Relaxed structures from a DFT study of interstitial H at the coincidence interface of tetragonal MoSi2(110) with Ti(0001)

They can include metastable forms and reference structures, such as a clean host or a free molecule. Learned potentials proposed many of the starting structures, and made any amorphous part.

A slab (HMo24Si48Ti36, net moment 9.1 μB), relaxed in r2SCAN with the first 21 atoms held:
109
Lattice="9.0347 0 0 4.4959 7.8367 0 0 0 33.43" pbc="T T F"
Ti 10.516 4.363 13.016
Ti 2.945 1.771 13.257
Ti 9.066 1.794 13.306
Ti 4.446 4.381 13.315
Ti 7.566 4.384 13.306
Ti 8.995 6.923 13.257
Ti 12.007 6.926 13.315
Ti 5.987 1.74 13.469
Ti 5.987 6.973 13.479
Si 1.507 1.672 15.484
Si 3.769 3 15.485
Si 8.193 3.018 15.507
Si 3.794 5.703 15.51
Si 8.194 5.725 15.484
Si 10.472 7.026 15.485
Mo 10.506 4.357 15.568
Mo 3.746 0.442 15.699
Mo 8.253 0.444 15.681
Mo 5.991 4.351 15.681
Si 5.982 1.737 15.907
Si 6.004 6.983 15.912
H 6.002 3.507 5.479
Ti 3 0.009 6.532
Ti 9.026 0.011 6.549
Ti 4.543 2.645 6.506
Ti 7.472 2.644 6.494
Ti 6 5.193 6.522
Ti 12.028 5.244 6.533
Ti 6.013 0.014 6.556
Ti 10.523 2.615 6.558
Ti 9.003 5.244 6.562
Ti 3.025 1.735 8.681
Ti 6.013 1.76 8.714
Ti 8.969 1.751 8.688
Ti 7.483 4.329 8.697
Ti 4.49 4.353 8.691
Ti 10.53 4.377 8.672
Ti 5.994 6.97 8.709
Ti 8.993 7.001 8.699
Ti 12.01 6.979 8.699
Ti 10.521 2.594 10.976
Ti 8.983 5.248 10.981
Ti 3.027 5.26 11.003
Ti 6.025 0.051 11.088
Ti 4.539 2.613 11.082
Ti 7.482 2.603 11.103
Ti 6.002 5.294 11.094
Ti 4.537 7.823 11.096
Ti 7.44 7.816 11.076
Si 9.393 3.714 17.791
Si 11.621 5.004 17.791
Si 4.843 1.078 17.946
Si 9.386 1.1 17.863
Mo 2.607 2.403 17.864
Mo 7.149 2.413 17.922
Si 4.857 3.71 17.862
Si 7.123 5.008 17.863
Mo 4.833 6.305 17.922
Mo 9.375 6.316 17.864
Si 7.139 7.641 17.948
Si 11.629 7.617 17.863
Si 1.488 1.761 20.13
Si 3.719 3.053 20.129
Mo 10.507 4.359 20.135
Si 8.261 5.666 20.13
Si 10.491 6.958 20.129
Mo 3.742 0.441 20.165
Mo 8.259 0.44 20.151
Si 6.012 1.756 20.161
Si 8.254 3.054 20.151
Mo 5.989 4.359 20.151
Si 3.725 5.664 20.152
Si 5.967 6.962 20.161
Si 4.863 1.091 22.416
Si 9.378 1.091 22.405
Mo 2.607 2.4 22.405
Mo 7.126 2.402 22.41
Si 4.868 3.711 22.405
Si 9.39 3.713 22.402
Si 7.11 5.008 22.406
Si 11.622 5.006 22.402
Mo 4.852 6.317 22.41
Mo 9.371 6.319 22.405
Si 7.115 7.628 22.416
Si 11.634 7.628 22.405
Mo 3.741 0.441 24.655
Mo 8.258 0.441 24.653
Si 1.495 1.757 24.689
Si 6.013 1.758 24.692
Si 3.717 3.044 24.689
Si 8.236 3.045 24.691
Mo 5.989 4.359 24.653
Mo 10.506 4.359 24.653
Si 3.741 5.674 24.691
Si 8.26 5.675 24.689
Si 5.964 6.962 24.692
Si 10.482 6.962 24.689
Mo 2.606 2.401 26.846
Mo 7.124 2.401 26.847
Mo 4.853 6.318 26.847
Mo 9.371 6.319 26.846
Si 4.84 1.078 26.925
Si 9.358 1.078 26.923
Si 4.889 3.723 26.923
Si 9.406 3.723 26.924
Si 7.088 4.997 26.923
Si 11.605 4.996 26.924
Si 7.137 7.641 26.925
Si 11.654 7.641 26.923

A slab (HMo24Si48Ti36, net moment 9.1 μB), relaxed in r2SCAN with the first 21 atoms held:
109
Lattice="9.0347 0 0 4.4959 7.8367 0 0 0 33.43" pbc="T T F"
Ti 10.516 4.363 13.016
Ti 2.945 1.771 13.257
Ti 9.066 1.794 13.306
Ti 4.446 4.381 13.315
Ti 7.566 4.384 13.306
Ti 8.995 6.923 13.257
Ti 12.007 6.926 13.315
Ti 5.987 1.74 13.469
Ti 5.987 6.973 13.479
Si 1.507 1.672 15.484
Si 3.769 3 15.485
Si 8.193 3.018 15.507
Si 3.794 5.703 15.51
Si 8.194 5.725 15.484
Si 10.472 7.026 15.485
Mo 10.506 4.357 15.568
Mo 3.746 0.442 15.699
Mo 8.253 0.444 15.681
Mo 5.991 4.351 15.681
Si 5.982 1.737 15.907
Si 6.004 6.983 15.912
H 6.014 1.757 5.454
Ti 0.027 0.002 6.537
Ti 6.015 0.103 6.516
Ti 4.582 2.589 6.514
Ti 7.447 2.584 6.514
Ti 10.528 2.662 6.547
Ti 9.049 5.223 6.541
Ti 12 5.225 6.532
Ti 6.004 5.276 6.54
Ti 7.472 7.83 6.532
Ti 3.024 1.746 8.662
Ti 8.99 1.751 8.673
Ti 4.502 4.35 8.669
Ti 7.493 4.344 8.668
Ti 10.526 4.372 8.701
Ti 5.988 6.98 8.742
Ti 9.011 6.998 8.665
Ti 12.007 6.996 8.664
Ti 6.009 1.759 8.786
Ti 1.49 2.571 10.98
Ti 3.048 5.274 10.999
Ti 8.965 5.259 10.983
Ti 6.028 0.026 11.081
Ti 4.518 2.628 11.084
Ti 7.504 2.621 11.1
Ti 6.006 5.27 11.092
Ti 4.518 7.836 11.095
Ti 7.463 7.83 11.068
Si 9.394 3.713 17.791
Si 11.622 5.003 17.792
Si 4.844 1.078 17.946
Si 9.387 1.1 17.863
Mo 2.608 2.402 17.864
Mo 7.149 2.413 17.922
Si 4.858 3.709 17.862
Si 7.123 5.008 17.863
Mo 4.834 6.305 17.922
Mo 9.376 6.316 17.864
Si 7.14 7.64 17.948
Si 11.629 7.617 17.863
Si 1.49 1.76 20.13
Si 3.72 3.052 20.129
Mo 10.509 4.359 20.135
Si 8.263 5.665 20.13
Si 10.493 6.957 20.129
Mo 3.744 0.441 20.165
Mo 8.261 0.44 20.151
Si 6.014 1.756 20.161
Si 8.256 3.054 20.151
Mo 5.991 4.359 20.151
Si 3.727 5.663 20.152
Si 5.968 6.962 20.161
Si 4.866 1.09 22.416
Si 9.381 1.09 22.406
Mo 2.609 2.399 22.405
Mo 7.129 2.401 22.41
Si 4.871 3.71 22.405
Si 9.393 3.712 22.402
Si 7.112 5.007 22.406
Si 11.625 5.005 22.402
Mo 4.854 6.316 22.41
Mo 9.374 6.318 22.405
Si 7.117 7.627 22.416
Si 11.637 7.627 22.405
Mo 3.744 0.44 24.655
Mo 8.261 0.44 24.653
Si 1.497 1.756 24.689
Si 6.016 1.757 24.692
Si 3.72 3.043 24.689
Si 8.239 3.044 24.691
Mo 5.992 4.359 24.653
Mo 10.509 4.359 24.653
Si 3.744 5.674 24.691
Si 8.263 5.674 24.689
Si 5.967 6.961 24.692
Si 10.485 6.961 24.689
Mo 2.609 2.4 26.846
Mo 7.127 2.4 26.847
Mo 4.856 6.318 26.847
Mo 9.374 6.318 26.846
Si 4.843 1.077 26.925
Si 9.361 1.077 26.923
Si 4.892 3.722 26.923
Si 9.41 3.722 26.924
Si 7.091 4.996 26.923
Si 11.608 4.995 26.924
Si 7.14 7.64 26.925
Si 11.657 7.64 26.923

A slab (HMo24Si48Ti36, net moment 9.1 μB), relaxed in r2SCAN with the first 21 atoms held:
109
Lattice="9.0347 0 0 4.4959 7.8367 0 0 0 33.43" pbc="T T F"
Ti 10.516 4.363 13.016
Ti 2.945 1.771 13.257
Ti 9.066 1.794 13.306
Ti 4.446 4.381 13.315
Ti 7.566 4.384 13.306
Ti 8.995 6.923 13.257
Ti 12.007 6.926 13.315
Ti 5.987 1.74 13.469
Ti 5.987 6.973 13.479
Si 1.507 1.672 15.484
Si 3.769 3 15.485
Si 8.193 3.018 15.507
Si 3.794 5.703 15.51
Si 8.194 5.725 15.484
Si 10.472 7.026 15.485
Mo 10.506 4.357 15.568
Mo 3.746 0.442 15.699
Mo 8.253 0.444 15.681
Mo 5.991 4.351 15.681
Si 5.982 1.737 15.907
Si 6.004 6.983 15.912
H 4.531 4.372 5.463
Ti 9.047 0.058 6.544
Ti 7.561 2.6 6.526
Ti 4.52 2.714 6.516
Ti 3.08 5.189 6.503
Ti 9.016 5.298 6.538
Ti 7.547 7.818 6.525
Ti 10.485 2.591 6.59
Ti 5.931 5.205 6.56
Ti 10.475 7.834 6.572
Ti 10.534 4.404 8.642
Ti 3.051 1.728 8.661
Ti 6.013 1.783 8.697
Ti 7.514 4.333 8.665
Ti 6.005 7.004 8.704
Ti 8.985 6.992 8.744
Ti 12.036 6.961 8.659
Ti 8.962 1.733 8.759
Ti 4.487 4.341 8.792
Ti 1.529 2.61 10.962
Ti 8.98 5.213 10.981
Ti 12.028 5.286 11
Ti 2.923 0.001 11.079
Ti 6.069 0.061 11.079
Ti 4.534 2.561 11.087
Ti 7.449 2.637 11.106
Ti 6.043 5.307 11.087
Ti 4.532 7.786 11.1
Si 9.394 3.713 17.791
Si 11.622 5.003 17.791
Si 4.844 1.078 17.946
Si 9.387 1.1 17.863
Mo 2.608 2.402 17.864
Mo 7.149 2.413 17.922
Si 4.858 3.71 17.862
Si 7.124 5.008 17.864
Mo 4.833 6.305 17.922
Mo 9.376 6.316 17.864
Si 7.14 7.641 17.948
Si 11.629 7.617 17.863
Si 1.49 1.76 20.13
Si 3.72 3.052 20.129
Mo 10.509 4.359 20.135
Si 8.263 5.665 20.13
Si 10.493 6.957 20.129
Mo 3.744 0.44 20.165
Mo 8.261 0.44 20.151
Si 6.014 1.756 20.161
Si 8.256 3.054 20.151
Mo 5.991 4.359 20.151
Si 3.727 5.664 20.152
Si 5.969 6.962 20.161
Si 4.866 1.09 22.416
Si 9.381 1.09 22.405
Mo 2.609 2.399 22.405
Mo 7.129 2.401 22.41
Si 4.871 3.711 22.405
Si 9.393 3.713 22.402
Si 7.112 5.007 22.405
Si 11.625 5.005 22.402
Mo 4.854 6.317 22.41
Mo 9.374 6.318 22.405
Si 7.118 7.627 22.416
Si 11.637 7.628 22.405
Mo 3.744 0.441 24.655
Mo 8.261 0.441 24.653
Si 1.498 1.757 24.689
Si 6.017 1.757 24.692
Si 3.72 3.044 24.689
Si 8.239 3.044 24.691
Mo 5.992 4.359 24.653
Mo 10.509 4.359 24.653
Si 3.745 5.674 24.691
Si 8.264 5.674 24.689
Si 5.967 6.961 24.692
Si 10.486 6.962 24.689
Mo 2.609 2.4 26.846
Mo 7.127 2.4 26.847
Mo 4.857 6.318 26.847
Mo 9.375 6.318 26.846
Si 4.844 1.078 26.925
Si 9.361 1.078 26.923
Si 4.892 3.722 26.923
Si 9.41 3.723 26.924
Si 7.091 4.996 26.923
Si 11.608 4.996 26.924
Si 7.14 7.641 26.925
Si 11.657 7.641 26.923

A slab (HMo24Si48Ti36, net moment 10.1 μB), relaxed in r2SCAN with the first 21 atoms held:
109
Lattice="9.0347 0 0 4.4959 7.8367 0 0 0 33.43" pbc="T T F"
Ti 10.516 4.363 13.016
Ti 2.945 1.771 13.257
Ti 9.066 1.794 13.306
Ti 4.446 4.381 13.315
Ti 7.566 4.384 13.306
Ti 8.995 6.923 13.257
Ti 12.007 6.926 13.315
Ti 5.987 1.74 13.469
Ti 5.987 6.973 13.479
Si 1.507 1.672 15.484
Si 3.769 3 15.485
Si 8.193 3.018 15.507
Si 3.794 5.703 15.51
Si 8.194 5.725 15.484
Si 10.472 7.026 15.485
Mo 10.506 4.357 15.568
Mo 3.746 0.442 15.699
Mo 8.253 0.444 15.681
Mo 5.991 4.351 15.681
Si 5.982 1.737 15.907
Si 6.004 6.983 15.912
Ti 2.999 0.01 6.516
Ti 6.013 0.014 6.547
Ti 4.503 2.623 6.546
Ti 7.51 2.623 6.513
Ti 12.03 5.24 6.508
Ti 9.026 0.011 6.551
Ti 10.522 2.612 6.558
Ti 5.999 5.237 6.551
Ti 9 5.241 6.557
Ti 3.013 1.719 8.691
Ti 6.024 1.762 8.712
Ti 8.968 1.752 8.697
Ti 7.482 4.321 8.697
Ti 4.481 4.365 8.69
Ti 10.541 4.379 8.664
Ti 6.005 6.984 8.716
Ti 8.983 7.008 8.691
Ti 12.011 6.965 8.689
Ti 10.52 2.594 10.976
Ti 8.983 5.247 10.976
Ti 3.028 5.259 11.002
Ti 6.026 0.05 11.084
Ti 4.54 2.614 11.084
Ti 7.48 2.605 11.107
Ti 6.002 5.293 11.096
Ti 4.537 7.822 11.096
Ti 7.441 7.815 11.078
Si 9.394 3.714 17.792
Si 11.62 5.004 17.793
Si 4.843 1.078 17.947
Si 9.386 1.1 17.863
Mo 2.607 2.403 17.862
Mo 7.149 2.414 17.922
Si 4.857 3.71 17.862
Si 7.123 5.008 17.863
Mo 4.833 6.305 17.922
Mo 9.375 6.316 17.859
Si 7.14 7.641 17.948
Si 11.629 7.618 17.862
Si 1.49 1.762 20.13
Si 3.717 3.052 20.13
Mo 10.506 4.362 20.133
Si 8.262 5.667 20.129
Si 10.491 6.958 20.129
Mo 3.744 0.439 20.163
Mo 8.259 0.441 20.15
Si 6.013 1.756 20.161
Si 8.254 3.055 20.151
Mo 5.99 4.36 20.15
Si 3.725 5.665 20.152
Si 5.967 6.963 20.162
Si 4.86 1.093 22.417
Si 9.379 1.091 22.405
Mo 2.607 2.401 22.395
Mo 7.127 2.403 22.411
Si 4.869 3.712 22.405
Si 9.394 3.712 22.402
Si 7.111 5.009 22.404
Si 11.622 5.003 22.402
Mo 4.852 6.318 22.411
Mo 9.372 6.32 22.409
Si 7.115 7.632 22.417
Si 11.634 7.629 22.404
Mo 8.255 0.44 24.648
Mo 5.992 4.363 24.648
Mo 3.737 0.449 24.662
Si 1.487 1.753 24.686
Si 6.014 1.759 24.695
Si 3.726 3.049 24.685
Si 8.236 3.046 24.694
Mo 10.511 4.353 24.661
Si 3.741 5.675 24.694
Si 8.26 5.675 24.684
Si 5.964 6.963 24.695
Si 10.484 6.963 24.684
Mo 9.371 6.319 26.838
Si 4.838 1.072 26.934
Si 9.361 1.082 26.916
Mo 2.607 2.399 26.899
Mo 7.123 2.403 26.854
Si 4.884 3.722 26.915
Si 9.412 3.73 26.934
Si 7.086 4.996 26.922
Si 11.597 4.996 26.934
Mo 4.853 6.32 26.854
Si 7.145 7.641 26.933
Si 11.657 7.644 26.923
H 2.605 2.397 28.649

A slab (HMo24Si48Ti36, net moment 10.1 μB), relaxed in r2SCAN with the first 21 atoms held:
109
Lattice="9.0347 0 0 4.4959 7.8367 0 0 0 33.43" pbc="T T F"
Ti 10.516 4.363 13.016
Ti 2.945 1.771 13.257
Ti 9.066 1.794 13.306
Ti 4.446 4.381 13.315
Ti 7.566 4.384 13.306
Ti 8.995 6.923 13.257
Ti 12.007 6.926 13.315
Ti 5.987 1.74 13.469
Ti 5.987 6.973 13.479
Si 1.507 1.672 15.484
Si 3.769 3 15.485
Si 8.193 3.018 15.507
Si 3.794 5.703 15.51
Si 8.194 5.725 15.484
Si 10.472 7.026 15.485
Mo 10.506 4.357 15.568
Mo 3.746 0.442 15.699
Mo 8.253 0.444 15.681
Mo 5.991 4.351 15.681
Si 5.982 1.737 15.907
Si 6.004 6.983 15.912
Ti 2.995 0.009 6.524
Ti 6.01 0.014 6.541
Ti 9.023 0.01 6.547
Ti 4.5 2.621 6.542
Ti 7.507 2.622 6.522
Ti 5.996 5.236 6.546
Ti 12.028 5.24 6.518
Ti 10.519 2.612 6.551
Ti 8.997 5.24 6.552
Ti 3.009 1.727 8.69
Ti 8.975 1.748 8.696
Ti 6.014 1.756 8.712
Ti 7.479 4.33 8.696
Ti 4.487 4.359 8.69
Ti 10.53 4.372 8.663
Ti 5.994 6.977 8.716
Ti 8.989 7.003 8.69
Ti 12.005 6.974 8.69
Ti 10.519 2.593 10.978
Ti 8.982 5.247 10.977
Ti 3.026 5.258 11.001
Ti 6.024 0.05 11.085
Ti 4.538 2.614 11.084
Ti 7.479 2.604 11.106
Ti 6.001 5.293 11.097
Ti 4.536 7.822 11.096
Ti 7.439 7.815 11.077
Si 9.395 3.713 17.792
Si 11.621 5.003 17.793
Si 4.844 1.078 17.947
Si 9.387 1.1 17.863
Mo 2.608 2.402 17.859
Mo 7.149 2.413 17.922
Si 4.858 3.71 17.862
Si 7.124 5.008 17.863
Mo 4.833 6.305 17.922
Mo 9.376 6.316 17.863
Si 7.14 7.641 17.948
Si 11.629 7.617 17.863
Si 1.491 1.761 20.129
Si 3.719 3.051 20.129
Mo 10.51 4.356 20.133
Si 8.264 5.666 20.131
Si 10.491 6.956 20.13
Mo 3.742 0.443 20.163
Mo 8.261 0.44 20.15
Si 6.014 1.756 20.161
Si 8.255 3.053 20.151
Mo 5.991 4.359 20.15
Si 3.727 5.663 20.152
Si 5.968 6.962 20.162
Si 4.865 1.087 22.417
Si 9.381 1.09 22.405
Mo 2.609 2.399 22.41
Mo 7.128 2.401 22.411
Si 4.87 3.71 22.405
Si 9.393 3.716 22.403
Si 7.112 5.007 22.405
Si 11.621 5.006 22.403
Mo 4.854 6.316 22.412
Mo 9.373 6.318 22.396
Si 7.12 7.625 22.417
Si 11.636 7.628 22.405
Mo 8.264 0.442 24.648
Mo 5.987 4.356 24.648
Mo 3.747 0.433 24.663
Si 1.496 1.756 24.684
Si 6.016 1.756 24.695
Si 3.72 3.044 24.684
Si 8.238 3.044 24.694
Mo 10.504 4.366 24.661
Si 3.744 5.674 24.694
Si 8.255 5.669 24.685
Si 5.966 6.961 24.696
Si 10.493 6.966 24.686
Mo 2.608 2.4 26.838
Si 4.835 1.077 26.935
Si 9.357 1.076 26.923
Mo 7.126 2.4 26.854
Si 4.894 3.724 26.923
Si 9.417 3.722 26.934
Si 7.095 4.998 26.916
Si 11.604 4.988 26.933
Mo 4.856 6.317 26.855
Mo 9.374 6.318 26.899
Si 7.143 7.647 26.935
Si 11.652 7.638 26.916
H 9.374 6.323 28.649
